Relaxed structures: amorphous SiO2/HfO2 with an oxide layer of 75% La and 25% Sc

Each slab has the added oxide between SiO2 below and HfO2 above. Learned potentials melted, quenched and relaxed it. DFT then relaxed only its middle, for up to 12 steps.

A slab (Hf24La6O108Sc2Si24), relaxed in r2SCAN:
164
Lattice="10.5 0 0 0 10.5 0 0 0 29" pbc="T T F"
O 7.549 8.555 5.077
O 10.416 8.448 5.214
O 9.002 6.321 5.258
O 5.518 10.246 5.421
O 6.22 2.295 5.609
Si 8.935 7.883 5.618
O 3.552 1.296 5.718
O 8.865 1.651 5.802
O 2.268 9.375 5.83
O 0.997 1.225 5.947
O 2.024 6.709 5.871
O 0.493 4.634 6.017
Si 5.123 1.172 6.099
O 8.237 4.099 6.068
Si 1.264 8.144 6.117
Si 6.49 9.203 6.156
Si 7.66 2.62 6.321
Si 9.44 5.14 6.287
Si 2.34 0.419 6.353
Si 1.809 5.321 6.737
Si 10.136 1.412 6.772
O 3.163 4.462 7.039
O 5.609 8.139 7.011
O 8.773 8.165 7.227
O 7.305 10.165 7.204
O 9.89 0.076 7.65
O 5.156 1.197 7.737
O 0.75 8.021 7.667
O 10.246 2.674 7.8
O 9.471 5.821 7.764
O 7.465 2.416 7.925
Si 8.641 9.618 7.929
O 2.434 0.303 7.963
O 1.423 5.681 8.29
O 5.323 3.706 8.437
Si 4.047 4.688 8.431
O 4.529 6.225 8.443
Si 0.167 6.698 8.463
Si 5.025 7.752 8.487
Si 6.013 2.256 8.634
O 3.753 8.69 8.904
Si 9.824 3.057 9.31
Si 2.819 9.918 9.289
O 8.192 9.602 9.508
O 6.145 8.038 9.645
O 3.285 4.095 9.749
O 10.236 4.397 9.961
O 10.409 7.181 9.957
O 6.099 1.804 10.122
O 3.59 0.471 10.217
O 9.05 2.03 10.211
O 1.637 9.229 10.179
Si 6.961 9.157 10.531
Si 4.926 1.023 10.934
Si 0.935 7.991 10.964
O 5.808 10.153 11.212
Si 3.9 3.873 11.277
O 5.098 4.87 11.489
O 1.888 6.849 11.627
O 4.238 2.283 11.737
Si 8.724 2.432 11.872
O 7.68 8.597 11.864
O 8.087 3.942 11.961
Sc 9.884 4.877 11.977
O 10.427 8.604 12.043
O 2.569 4.237 12.19
O 7.887 1.243 12.44
O 10.233 2.843 12.381
O 8.841 6.467 12.645
Si 9.014 8.067 12.698
Si 2.23 5.736 12.832
La 6.335 5.472 13.287
O 0.802 5.38 13.556
O 3.444 6.152 13.728
La 1.47 2.371 13.999
O 9.05 8.764 14.125
O 5.683 3.686 14.223
La 7.444 0.068 14.37
O 9.834 1.069 14.748
O 5.134 0.849 14.983
O 2.897 8.669 15.056
O 2.133 0.645 15.327
O 6.138 8.815 15.507
O 5.599 6.311 15.619
Sc 3.581 6.871 15.635
La 0.409 9.588 15.596
Hf 5.321 2.713 15.804
O 8.154 6.657 15.802
O 3.298 2.887 15.891
O 0.558 3.095 15.913
Hf 4.068 9.946 16.027
La 10.337 5.637 16.136
Si 6.724 7.378 16.142
O 7.372 2.483 16.247
Hf 9.3 1.902 16.526
O 8.501 10.247 16.485
O 1.946 6.416 16.667
Hf 2.111 2.068 17.236
O 4.056 8.017 17.328
O 0.356 0.8 17.466
O 0.082 7.772 17.55
O 2.983 0.155 17.583
O 5.486 0.325 17.611
O 5.136 3.911 17.597
O 9.519 3.66 17.708
O 6.769 7.807 17.768
Hf 7.279 10.001 18.046
O 1.924 3.987 18.306
Hf 2.141 7.552 18.511
O 8.39 1.252 18.57
La 7.252 3.814 18.673
O 3.307 2.128 19.047
O 8.96 5.641 19.061
O 3.466 6.128 19.114
Hf 5.085 7.518 19.136
Hf 4.011 4.062 19.205
Hf 0.165 4.181 19.226
Hf 4.273 0.306 19.253
Hf 10.073 0.366 19.301
Hf 9.611 7.484 19.287
O 8.671 9.274 19.33
O 3.423 8.899 19.503
O 5.93 5.698 19.71
O 0.86 6.151 19.668
O 0.724 9.122 19.674
O 5.952 9.383 19.714
O 0.466 2.223 19.763
O 5.825 2.388 19.783
O 4.716 0.542 21.36
O 9.967 0.54 21.352
O 4.711 4.045 21.362
O 9.963 4.048 21.352
O 4.713 7.542 21.362
O 9.964 7.541 21.352
O 1.994 0.537 21.551
O 7.241 0.54 21.553
O 1.991 4.037 21.554
O 7.238 4.041 21.557
O 1.991 7.537 21.556
O 7.24 7.54 21.558
Hf 0.881 2.286 21.836
Hf 6.128 2.289 21.846
Hf 0.878 5.787 21.839
Hf 6.126 5.791 21.847
Hf 0.881 9.286 21.837
Hf 6.129 9.29 21.846
Hf 3.463 0.536 22.944
Hf 8.717 0.538 22.938
Hf 3.462 4.036 22.946
Hf 8.716 4.04 22.94
Hf 3.463 7.536 22.946
Hf 8.717 7.538 22.941
O 4.759 2.29 23.317
O 10.011 2.292 23.306
O 4.757 5.791 23.32
O 10.009 5.792 23.313
O 4.759 9.289 23.317
O 10.011 9.288 23.308
O 2.317 2.285 23.367
O 7.572 2.289 23.367
O 2.316 5.784 23.369
O 7.569 5.79 23.37
O 2.317 9.288 23.368
O 7.571 9.291 23.368

A slab (Hf24La6O108Sc2Si24), relaxed in r2SCAN:
164
Lattice="10.5 0 0 0 10.5 0 0 0 29" pbc="T T F"
O 5.884 4.93 5.1
O 6.747 2.186 5.186
O 7.482 9.965 5.252
O 4.007 6.961 5.384
O 6.456 7.503 5.398
O 4.28 2.982 5.549
O 2.08 8.963 5.592
O 2.395 1.121 5.668
O 1.597 6.34 5.721
Si 5.82 3.424 5.755
O 1.711 3.65 5.752
Si 5.43 6.338 5.827
Si 7.099 0.85 6.052
Si 2.645 7.499 6.074
O 8.898 7.745 6.11
Si 7.484 8.54 6.064
Si 2.865 2.581 6.189
O 9.919 5.189 6.171
Si 1.023 4.974 6.363
Si 1.762 10.338 6.423
O 0.201 0.15 6.752
O 5.765 0.5 6.952
Si 9.241 6.435 7.001
O 8.332 1.097 7.072
O 6.34 3.605 7.296
O 5.428 6.012 7.442
O 7.07 8.876 7.612
O 7.943 5.783 7.692
O 2.886 7.628 7.678
O 3.097 2.569 7.788
Si 9.657 0.679 7.882
O 2.472 10.2 7.866
O 1.308 4.886 7.965
Si 6.574 5.019 8.079
O 10.321 6.966 8.122
Si 6.027 9.979 8.202
Si 3.154 8.936 8.6
O 10.076 2.051 8.677
O 4.735 9.194 8.73
Si 0.593 5.855 9.024
O 9.286 10.092 9.022
O 6.743 0.194 9.421
Si 3.203 2.695 9.397
O 6.546 4.985 9.684
O 4.241 3.877 9.776
O 1.723 3.033 9.929
O 1.78 6.418 9.909
Si 0.404 2.086 10.127
O 10.017 5.228 10.068
O 2.667 8.776 10.146
Si 8.085 10.083 10.131
O 3.74 1.421 10.291
Si 5.625 4.034 10.61
O 0.747 0.671 10.723
O 7.869 8.645 10.743
O 6.418 2.656 10.816
Si 1.85 7.624 10.944
O 8.224 0.706 11.328
O 10.172 2.938 11.356
Si 10.144 4.546 11.54
O 0.494 8.088 11.648
Si 4.079 1.18 11.875
Si 6.941 1.546 11.9
O 5.603 0.522 12.02
O 5.309 4.76 12.035
O 2.858 7.035 12.133
O 0.928 5.195 12.335
La 8.569 7.194 12.321
O 8.879 4.849 12.459
O 3.153 0.085 12.59
O 4.097 2.56 12.737
La 0.776 10.215 12.761
La 4.736 8.685 12.88
Si 2.102 5.952 13.172
O 7.247 2.223 13.286
Si 4.529 4.03 13.271
O 6.609 7.658 13.379
O 3.115 4.774 13.601
O 9.702 0.573 14.037
La 9.138 2.984 14.237
O 1.797 6.84 14.453
O 5.328 4.189 14.649
O 9.122 7.498 14.557
O 4.672 8.845 15.064
O 0.859 9.19 15.337
O 0.78 2.091 15.383
O 0.077 5.023 15.415
La 6.979 7.939 15.625
Hf 0.149 7.047 15.711
Hf 10.241 0.309 15.966
Sc 1.473 3.767 16.03
O 8.678 1.878 16.227
O 7.143 5.59 16.444
Hf 5.183 4.813 16.515
O 8.633 9.571 16.597
La 2.942 8.91 16.695
O 3.36 3.985 16.888
O 4.78 6.741 17.195
O 9.559 6.975 17.482
O 1.546 7.306 17.487
O 1.178 0.153 17.566
O 6.156 3.418 17.631
O 6.518 0.381 17.945
Hf 7.771 2.046 17.899
O 0.94 3.78 17.938
Hf 8.137 5.779 18.206
O 7.055 7.623 18.233
Hf 8.107 9.435 18.518
O 8.665 3.76 18.575
O 9.15 0.831 18.817
Sc 2.76 3.773 18.857
O 4.391 9.056 18.87
Hf 5.254 7.175 19.11
O 4.269 5.161 19.23
Hf 0.509 7.281 19.248
Hf 0.538 0.201 19.423
O 4.199 2.227 19.367
O 9.752 8.914 19.43
Hf 5.295 0.302 19.528
Hf 5.628 3.698 19.589
Hf 10.421 3.982 19.604
O 9.578 5.827 19.713
O 6.723 5.559 19.799
O 1.548 5.372 19.925
O 6.782 2.021 19.979
O 1.27 2.154 19.953
O 1.636 9.018 19.954
O 6.725 9.349 20.045
O 0.309 0.324 21.612
O 5.56 0.321 21.614
O 0.305 3.811 21.622
O 5.556 3.81 21.616
O 0.307 7.31 21.611
O 5.558 7.311 21.609
O 2.833 0.314 21.803
O 8.083 0.317 21.81
O 2.83 3.81 21.816
O 8.081 3.814 21.819
O 2.829 7.308 21.8
O 8.08 7.315 21.807
Hf 1.713 2.061 22.102
Hf 6.965 2.065 22.104
Hf 1.713 5.558 22.101
Hf 6.965 5.563 22.098
Hf 1.717 9.062 22.089
Hf 6.968 9.066 22.097
Hf 4.299 0.311 23.193
Hf 9.553 0.315 23.197
Hf 4.301 3.809 23.199
Hf 9.549 3.813 23.205
Hf 4.298 7.308 23.188
Hf 9.549 7.314 23.194
O 0.341 2.061 23.576
O 3.15 2.057 23.628
O 5.589 2.063 23.573
O 8.401 2.063 23.632
O 0.34 5.566 23.573
O 3.151 5.564 23.625
O 5.589 5.562 23.565
O 8.399 5.569 23.627
O 0.341 9.066 23.556
O 3.15 9.059 23.614
O 5.589 9.062 23.561
O 8.402 9.064 23.625

A slab (Hf24La6O108Sc2Si24), relaxed in r2SCAN:
164
Lattice="10.5 0 0 0 10.5 0 0 0 29" pbc="T T F"
O 0.84 8.941 5.091
O 9.098 7.178 5.333
O 5.346 7.885 5.41
O 3.725 9.862 5.354
O 6.382 10.398 5.544
O 8.989 4.465 5.595
O 1.665 0.791 5.657
O 8.192 1.866 5.75
O 2.261 3.598 5.822
O 4.191 5.452 5.786
O 6.791 5.821 5.81
Si 2.143 9.735 5.795
Si 9.937 8.491 5.87
Si 5.168 9.394 5.977
O 8.937 9.77 5.959
Si 8.383 5.905 6.08
Si 5.375 6.476 6.208
Si 7.77 0.373 6.258
Si 1.586 2.216 6.42
Si 9.028 3.075 6.447
O 0.037 2.566 6.626
Si 2.922 4.879 6.614
O 1.899 6.135 6.853
O 2.336 8.826 7.156
O 10.449 7.977 7.324
Si 1.474 7.513 7.632
O 5.347 9.317 7.606
O 8.534 5.994 7.705
O 2.355 1.893 7.806
O 5.153 6.781 7.805
O 7.542 0.557 7.854
O 8.458 3.424 7.945
O 3.437 4.273 8.044
Si 5.214 8.133 8.721
Si 8.52 4.809 8.815
Si 2.932 2.97 8.859
O 1.59 7.561 9.266
Si 7.616 0.63 9.457
O 6.541 7.604 9.517
O 9.973 4.807 9.571
O 3.995 2.209 9.716
O 6.562 1.779 9.847
O 1.936 3.827 9.781
O 0.716 10.117 9.85
O 4.289 8.743 9.881
O 9.078 0.899 10.029
O 7.437 4.579 10.012
O 7.151 9.878 10.326
Si 1.301 8.699 10.396
Si 0.524 3.999 10.49
Si 5.189 1.815 10.689
Si 0.003 0.816 10.763
O 0.268 2.429 10.825
Si 6.873 8.398 10.864
O 4.726 0.443 11.357
O 2.532 9.076 11.379
Si 7.006 3.996 11.476
O 8.184 7.733 11.468
O 0.309 7.986 11.531
Si 4.246 9.357 11.542
O 5.535 3.161 11.588
O 0.717 4.693 11.924
O 5.663 8.472 11.956
O 8.09 2.984 12.229
O 0.474 0.498 12.271
O 6.611 5.215 12.431
Si 9.421 7.94 12.442
O 3.854 9.483 13.215
Hf 1.227 6.205 13.295
O 9.309 9.29 13.304
O 9.567 6.647 13.363
Sc 1.788 9.679 13.378
La 0.973 2.7 13.515
Sc 4.926 4.417 13.484
O 3.146 5.567 13.476
O 3.587 2.78 13.716
Si 7.918 2.453 13.829
O 7.801 0.831 13.951
O 1.555 7.935 14.205
O 6.664 3.299 14.381
Si 8.443 9.933 14.546
O 1.93 0.725 14.578
O 9.264 2.968 14.621
La 7.811 5.484 14.64
O 0.768 5.113 14.798
O 5.567 5.952 14.752
La 5.07 8.303 14.773
O 7.341 8.841 14.987
Hf 3.373 1.822 15.412
O 9.527 10.276 15.724
O 1.813 3.027 15.852
La 2.873 5.253 15.901
O 4.474 3.458 16.215
O 4.472 0.275 16.33
O 3.961 7.299 16.646
O 8.854 5.357 16.738
La 10.217 3.473 17.011
La 10.011 7.126 17.542
Hf 10.245 0.001 17.553
O 1.191 1.423 17.772
O 1.101 5.391 17.756
O 1.078 8.928 17.763
O 6.395 1.874 17.925
O 6.248 5.356 17.945
Hf 5.167 3.552 18.02
O 5.864 8.774 18.128
Hf 5.049 0.257 18.185
O 9.09 1.481 18.22
Hf 4.858 6.896 18.311
O 8.875 9.274 18.386
O 3.745 4.982 18.472
O 3.933 2.097 18.713
O 8.748 3.755 19.307
O 8.576 6.943 19.346
O 3.416 10.229 19.26
Hf 2.137 1.619 19.459
Hf 7.677 2.002 19.476
Hf 7.546 5.282 19.52
Hf 2.059 5.42 19.497
O 3.32 7.236 19.512
Hf 7.386 8.678 19.505
Hf 2.011 8.801 19.515
O 6.545 0.11 19.915
O 1.361 3.506 19.917
O 0.886 0.016 20.034
O 6.222 3.555 19.983
O 6.147 7.005 20.041
O 0.849 7.052 19.976
O 2.17 1.788 21.648
O 7.419 1.799 21.64
O 2.172 5.294 21.647
O 7.422 5.285 21.64
O 2.168 8.79 21.648
O 7.417 8.787 21.639
O 4.893 1.792 21.834
O 10.145 1.792 21.834
O 4.896 5.291 21.832
O 10.148 5.293 21.839
O 4.891 8.792 21.835
O 10.142 8.792 21.834
Hf 0.762 0.041 22.13
Hf 6.008 0.042 22.123
Hf 0.765 3.542 22.13
Hf 6.016 3.541 22.125
Hf 0.764 7.043 22.132
Hf 6.011 7.042 22.122
Hf 3.43 1.79 23.23
Hf 8.677 1.791 23.224
Hf 3.432 5.29 23.228
Hf 8.677 5.289 23.226
Hf 3.427 8.79 23.231
Hf 8.675 8.79 23.223
O 2.136 0.04 23.602
O 7.385 0.043 23.588
O 2.141 3.543 23.6
O 7.388 3.543 23.601
O 2.139 7.043 23.604
O 7.386 7.038 23.592
O 4.578 0.041 23.655
O 9.825 0.041 23.652
O 4.583 3.54 23.653
O 9.83 3.539 23.654
O 4.581 7.04 23.651
O 9.827 7.042 23.655

A slab (Hf24La6O108Sc2Si24), relaxed in r2SCAN:
164
Lattice="10.5 0 0 0 10.5 0 0 0 29" pbc="T T F"
O 9.739 0.756 5.026
O 1.187 9.284 5.156
O 8.251 6.157 5.438
O 9.006 8.667 5.354
O 8.738 3.546 5.453
Si 10.173 9.781 5.612
O 2.245 6.961 5.813
O 3.973 8.956 5.755
O 6.047 0.08 5.871
Si 9.345 2.083 5.937
O 5.645 2.652 5.963
O 3.972 4.904 5.962
O 6.487 8.022 6.024
Si 2.411 8.58 6.028
Si 8.047 7.609 6.151
Si 8.325 4.835 6.375
Si 5.438 9.182 6.431
O 3.032 2.526 6.481
O 0.265 2.458 6.603
Si 4.377 3.445 6.594
Si 6.451 1.424 6.675
Si 2.793 5.747 6.741
O 8.058 1.578 6.797
Si 1.647 2.975 7.235
O 1.712 4.614 7.213
O 6.914 4.845 7.221
O 10.213 9.863 7.233
O 9.506 5.06 7.487
O 2.159 9.079 7.563
O 8.411 7.379 7.76
O 3.34 6.514 8.054
O 5.422 9.258 8.074
O 5.941 1.275 8.208
O 4.755 3.789 8.155
O 0.404 7.352 8.157
Si 0.667 8.96 8.177
Si 9.608 6.411 8.386
Si 6.05 4.673 8.602
O 1.731 2.239 8.664
Si 6.038 10.463 9.091
O 9.41 2.206 9.275
O 5.598 6.009 9.354
O 7.013 3.525 9.455
Si 4.068 6.613 9.509
O 7.521 0.44 9.705
O 0.585 9.476 9.7
Si 0.454 2.36 9.77
Si 7.871 2.137 9.948
O 9.304 5.94 9.887
O 4.103 8.108 10.056
O 5.063 0.003 10.327
O 0.506 3.828 10.472
O 3.319 5.782 10.668
O 0.717 1.243 10.964
Si 10.168 5.161 11.021
Si 1.18 10.162 11.039
Si 4.222 9.347 11.094
O 2.755 10.068 11.171
O 0.845 6.196 11.358
O 7.91 2.165 11.547
Si 2.346 6.084 11.925
O 9.357 4.735 12.313
O 0.56 9.448 12.382
O 4.89 9.157 12.495
O 2.501 7.516 12.666
La 8.339 0.12 12.934
O 2.524 4.841 12.931
O 5.052 3.787 12.957
La 0.571 3.034 13.313
La 7.267 3.913 13.3
O 2.884 2.32 13.42
Si 1.464 8.515 13.49
Si 3.615 3.755 13.63
O 9.346 1.742 13.987
La 4.336 0.328 14.098
O 6.647 0.424 14.308
O 0.474 7.615 14.389
O 2.369 9.43 14.427
O 8.924 9.713 15.062
O 3.599 4.188 15.197
O 6.722 4.714 15.255
O 0.51 3.478 15.4
O 7.721 7.54 15.502
O 5.156 9.069 15.568
Hf 9.683 7.944 15.906
Hf 7.018 9.603 15.972
O 4.581 1.604 16.238
La 3.422 7.786 16.254
La 10.078 1.157 16.45
Sc 5.245 3.855 16.435
Sc 1.903 3.916 16.708
O 2.023 1.766 16.796
O 5.085 6.016 16.971
Hf 7.102 6.201 16.988
Si 3.392 1.021 17.198
O 9.479 6.381 17.183
O 10.309 9.297 17.215
O 7.555 0.644 17.257
O 2.26 5.894 17.305
O 3.174 9.877 17.318
O 6.972 4.146 17.607
O 7.113 8.457 17.76
O 3.757 3.817 18.012
O 0.446 3.991 18.197
O 0.043 0.978 18.707
O 4.122 7.746 18.747
O 3.92 1.096 18.751
Hf 3.638 5.815 18.839
Hf 0.162 6.08 18.889
O 1.228 7.766 18.877
O 7.107 6.261 19.053
Hf 7.279 0.935 19.196
Hf 0.157 9.377 19.278
Hf 3.754 9.57 19.388
O 8.52 2.465 19.498
Hf 7.245 4.169 19.541
O 9.358 7.664 19.63
O 5.956 2.393 19.66
Hf 0.171 2.749 19.687
Hf 7.477 8.12 19.675
Hf 3.942 2.87 19.783
O 5.157 4.859 20.002
O 9.176 4.938 20.038
O 2.047 5.361 19.997
O 5.733 10.024 19.955
O 8.654 10.088 19.97
O 2.051 2.423 20.106
O 1.965 10.058 20.082
O 0.218 3.709 21.671
O 3.743 3.71 21.674
O 7.231 3.707 21.677
O 0.233 8.96 21.669
O 3.753 8.962 21.667
O 7.243 8.959 21.672
O 0.234 0.988 21.862
O 3.738 0.989 21.86
O 7.237 0.989 21.869
O 0.235 6.235 21.869
O 3.741 6.237 21.87
O 7.237 6.238 21.875
Hf 1.987 10.379 22.147
Hf 1.986 5.129 22.154
Hf 5.489 5.124 22.163
Hf 8.983 5.123 22.16
Hf 5.489 10.374 22.15
Hf 8.985 10.374 22.153
Hf 0.23 2.461 23.254
Hf 3.735 2.46 23.255
Hf 7.233 2.461 23.262
Hf 0.239 7.713 23.255
Hf 3.744 7.715 23.254
Hf 7.241 7.714 23.261
O 1.977 3.759 23.621
O 5.483 3.757 23.639
O 8.976 3.758 23.638
O 1.994 9.013 23.618
O 5.494 9.011 23.63
O 8.99 9.01 23.632
O 1.984 1.32 23.672
O 5.48 1.314 23.678
O 8.986 1.315 23.68
O 1.99 6.573 23.678
O 5.488 6.569 23.686
O 8.992 6.567 23.684

A slab (Hf24La6O108Sc2Si24), relaxed in r2SCAN:
164
Lattice="10.5 0 0 0 10.5 0 0 0 29" pbc="T T F"
O 8.508 2.124 5.189
O 2.84 7.321 5.239
O 8 7.351 5.199
O 0.157 7.94 5.156
O 0.565 1.267 5.343
O 5.884 2.443 5.428
O 5.411 6.386 5.404
O 2.162 9.77 5.353
O 3.276 1.653 5.559
O 7.429 4.682 5.557
O 9.048 9.944 5.554
Si 1.643 8.293 5.736
Si 9.534 1 5.821
Si 9.2 8.319 5.805
Si 7.337 3.072 5.862
Si 6.974 6.236 5.875
Si 1.981 0.748 5.968
Si 3.934 6.487 6.098
O 3.195 5.057 6.323
Si 4.66 1.943 6.378
O 4.979 0.571 7.194
O 1.437 8.235 7.333
O 9.583 1.3 7.425
O 9.196 7.953 7.408
O 7.467 2.858 7.47
O 4.41 3.12 7.467
O 7.012 6.582 7.476
O 4.149 7.168 7.539
O 1.915 0.639 7.614
Si 3.121 4.091 7.611
O 1.792 3.168 7.743
O 7.395 0.229 8.04
Si 8.22 1.629 8.228
Si 5.835 0.018 8.447
Si 8.152 7.243 8.437
Si 1.863 1.843 8.705
O 5.481 9.024 8.738
Si 1.592 8.213 8.924
Si 4.476 7.79 8.999
O 2.948 4.882 9.061
O 8.86 5.957 9.182
O 5.67 1.192 9.535
O 1.192 6.749 9.46
O 3.087 8.506 9.473
O 3.163 1.799 9.643
O 7.721 8.173 9.666
O 0.62 9.267 9.663
O 0.664 1.802 9.768
O 8.453 1.874 9.777
Si 1.833 5.429 10.14
O 5.067 6.818 10.108
Si 4.587 2.068 10.329
O 0.395 4.547 10.316
Si 9.403 5.263 10.525
O 5.017 3.559 10.584
O 8.233 4.138 11.01
Si 7.716 8.809 11.147
Si 8.363 2.509 11.229
Si 0.273 9.442 11.228
O 9.153 9.551 11.335
O 6.57 9.938 11.285
Si 0.794 1.796 11.385
O 2.42 5.65 11.641
La 5.614 5.371 11.744
O 4.642 1.247 11.773
O 0.957 0.267 11.85
O 9.572 6.097 11.87
O 9.817 2.321 11.96
O 7.196 1.859 12.135
O 1.912 2.63 12.139
O 0.784 8.314 12.237
Si 6.097 0.622 12.285
O 7.55 7.797 12.365
La 0.529 4.41 13.161
Sc 9.564 7.584 13.303
La 2.57 7.329 13.414
O 4.909 6.748 13.591
O 5.731 0.112 13.731
La 3.672 2.038 13.925
O 4.984 3.914 13.902
O 0.596 6.529 14.196
O 8.959 9.533 14.316
O 2.154 3.582 14.638
La 6.732 8.34 14.61
O 8.573 7.008 14.841
O 10.016 3.921 15.205
Hf 4.732 5.375 15.192
O 3.016 6.25 15.505
Si 8.929 10.295 15.723
O 2.555 1.201 15.938
O 6.255 6.415 15.923
O 9.947 1.082 15.995
Hf 0.913 2.771 15.999
O 7.347 0.199 16.091
La 9.872 6.056 16.477
O 9.351 9.428 17.074
O 1.417 4.322 17.217
O 4.638 4.92 17.335
O 4.745 2.315 17.503
Sc 2.788 6.044 17.61
O 1.178 7.264 17.564
O 8.161 2.397 17.693
O 4.448 7.507 17.712
Hf 3.125 1.022 17.84
Hf 6.496 1.131 17.759
O 8.031 7.112 17.763
Hf 6.16 6.409 17.917
O 1.03 1.865 17.968
O 4.92 10.339 18.066
Hf 9.657 0.855 18.164
O 2.554 9.814 18.74
O 7.717 0.003 18.842
O 9.842 4.63 18.86
Hf 4.635 3.631 19.092
O 6.498 4.799 19.123
Hf 8.378 8.593 19.093
Hf 1.118 3.606 19.154
Hf 1.088 8.425 19.185
Hf 4.372 8.76 19.207
Hf 8.193 3.616 19.281
O 2.867 4.723 19.287
O 10.183 9.898 19.384
O 3.028 2.195 19.562
O 6.311 2.259 19.627
O 6.319 7.825 19.566
O 9.79 2.22 19.745
O 9.887 7.391 19.732
O 2.848 7.452 19.73
O 1.132 3.401 21.326
O 4.629 3.408 21.323
O 8.13 3.402 21.321
O 1.133 8.65 21.325
O 4.63 8.657 21.321
O 8.127 8.653 21.322
O 1.129 0.872 21.517
O 4.629 0.88 21.516
O 8.131 0.875 21.518
O 1.129 6.122 21.519
O 4.63 6.13 21.522
O 8.13 6.125 21.512
Hf 2.879 1.993 21.807
Hf 6.38 1.994 21.804
Hf 9.881 1.989 21.807
Hf 2.878 7.242 21.809
Hf 6.38 7.244 21.805
Hf 9.88 7.239 21.804
Hf 1.129 4.653 22.911
Hf 4.629 4.656 22.91
Hf 8.129 4.655 22.904
Hf 1.129 9.903 22.909
Hf 4.629 9.907 22.906
Hf 8.128 9.904 22.907
O 2.879 0.552 23.333
O 6.378 0.554 23.331
O 9.879 0.55 23.336
O 2.881 3.36 23.282
O 6.38 3.361 23.278
O 9.879 3.359 23.278
O 2.877 5.802 23.337
O 6.383 5.804 23.332
O 9.877 5.801 23.333
O 2.881 8.611 23.282
O 6.38 8.611 23.28
O 9.878 8.609 23.276

A slab (Hf24La6O108Sc2Si24), relaxed in r2SCAN:
164
Lattice="10.5 0 0 0 10.5 0 0 0 30" pbc="T T F"
O 2.934 7.616 5.492
O 2.021 5.082 5.645
O 2.283 10.496 5.86
O 10.009 3.853 6.011
O 4.697 5.555 6.05
Si 3.159 6.142 6.176
O 1.854 2.555 6.265
O 7.084 4.106 6.266
Si 1.091 3.98 6.444
Si 2.674 8.983 6.374
O 6.705 0.15 6.624
Si 2.622 1.268 6.844
O 4.266 1.364 6.832
O 9.384 10.019 6.821
Si 8.585 3.684 6.857
Si 6.032 5.204 6.94
O 4.204 9.258 6.951
Si 5.177 0.056 7.231
O 8.49 2.088 7.201
O 6.965 6.523 7.193
O 1.292 8.655 7.205
Si 8.154 0.487 7.352
O 9.471 7.399 7.424
Si 10.236 8.835 7.617
O 2.877 6.383 7.763
O 1.141 4.42 8.01
O 8.774 4.814 8.037
Si 8.352 6.4 8.056
O 2.164 1.002 8.403
O 5.543 4.683 8.414
Si 2.068 5.465 8.826
O 5.476 10.496 8.794
O 8.065 0.122 8.93
O 10.206 9.215 9.197
O 3.143 4.474 9.521
O 8.048 6.557 9.663
O 0.363 2.499 9.785
Si 4.74 4.495 9.784
Si 1.723 1.541 9.932
O 1.261 6.314 9.932
O 5.617 8.469 10.238
Si 5.414 10.076 10.329
Si 8.181 0.549 10.456
O 4.978 5.912 10.523
O 8.408 2.129 10.65
O 5.311 3.275 10.61
O 1.218 0.202 10.736
Si 0.155 9.515 10.694
Si 9.807 2.996 10.901
O 3.16 7.832 10.855
O 2.661 2.21 11.023
O 9.267 4.541 10.964
Si 4.686 7.391 10.975
O 6.797 0.078 11.133
Si 8.353 5.895 11.135
O 4.315 0.126 11.302
Si 1.773 7.085 11.298
O 9.25 10.135 11.327
O 0.712 8.293 11.551
Sc 4.54 2.054 11.925
O 8.861 7.08 12.047
O 7.058 5.274 12.089
O 10.174 2.599 12.413
O 2.059 6.134 12.529
O 5.322 7.393 12.483
La 7.543 8.704 12.91
Si 5.985 6.023 13.149
O 6.144 2.163 13.43
La 8.043 3.234 13.446
La 1.588 1.648 13.584
O 3.573 2.616 13.603
O 4.799 5.045 13.621
Hf 2.891 5.506 14.283
O 6.862 6.75 14.28
O 1.442 4.228 14.518
O 2.376 10.061 14.536
O 8.064 9.907 14.602
O 3.237 7.417 14.773
Sc 5 2.843 14.954
O 10.2 0.809 15.148
Si 3.249 8.944 15.324
O 6.454 4.158 15.52
O 8.912 3.482 15.565
O 4.8 9.244 15.779
Si 8.931 10.484 15.816
O 2.103 1.768 16.19
O 3.536 5.106 16.397
O 5.029 1.646 16.527
La 0.635 3.556 16.543
Si 7.744 4.131 16.483
La 5.941 6.884 16.501
Hf 1.085 0.146 16.641
O 2.339 8.927 16.714
O 7.918 0.878 16.757
O 9.71 9.432 16.817
O 8.129 5.647 16.922
O 7.07 8.813 17.127
Hf 5.924 0.006 17.218
O 10.38 1.507 17.762
O 7.534 3.453 17.951
Hf 3.309 5.377 18.406
O 4.442 7.139 18.428
La 3.639 1.92 18.518
O 2.036 3.717 18.451
O 1.837 6.853 18.485
O 4.47 10.011 18.529
O 1.866 0.101 18.586
Hf 8.576 1.756 18.637
O 9.923 3.956 18.614
Hf 8.365 8.679 18.633
Hf 2.816 8.737 18.711
O 7.012 6.853 18.884
O 6.685 0.95 19.014
Hf 8.473 5.352 19.031
O 9.569 7.144 19.079
O 4.718 4.146 19.258
O 9.236 10.3 19.392
O 1.04 8.82 20.046
Hf 0.802 3.638 20.123
O 6.91 9.173 20.101
Hf 0.797 6.869 20.234
Hf 5.623 7.52 20.224
Hf 0.557 0.27 20.25
O 2.262 5.295 20.392
O 1.891 1.911 20.472
O 9.708 2.025 20.527
O 3.537 8.24 20.53
O 7.513 4.622 20.599
O 4.6 1.772 20.67
O 10.045 5.276 20.723
Hf 5.676 3.809 21.055
Hf 5.968 0.291 21.2
O 4.976 5.889 21.359
O 6.9 2.164 21.575
O 7.416 7.146 21.73
O 5.391 8.61 22
O 1.864 10.419 21.999
O 1.499 3.775 22.124
O 1.718 7.034 22.139
O 9.875 10.394 22.122
Hf 3.075 1.782 22.261
Hf 8.681 1.64 22.413
O 4.123 3.601 22.413
Hf 3.018 5.395 22.438
Hf 8.714 5.462 22.378
O 9.761 7.253 22.376
Hf 3.306 8.819 22.447
O 9.37 3.558 22.617
O 4.302 0.243 22.685
O 7.374 0.056 22.781
Hf 8.377 8.762 22.784
O 6.805 4.975 23.158
Hf 5.932 6.839 23.237
O 3.936 6.986 23.499
Hf 0.682 10.492 23.711
Hf 0.506 3.607 23.818
Hf 0.621 7.145 23.837
O 1.894 1.824 23.924
O 9.89 1.642 24.105
O 1.887 5.25 24.147
O 1.975 8.87 24.077
O 9.911 5.433 24.158
O 7.207 7.966 24.189
O 9.948 8.903 24.262
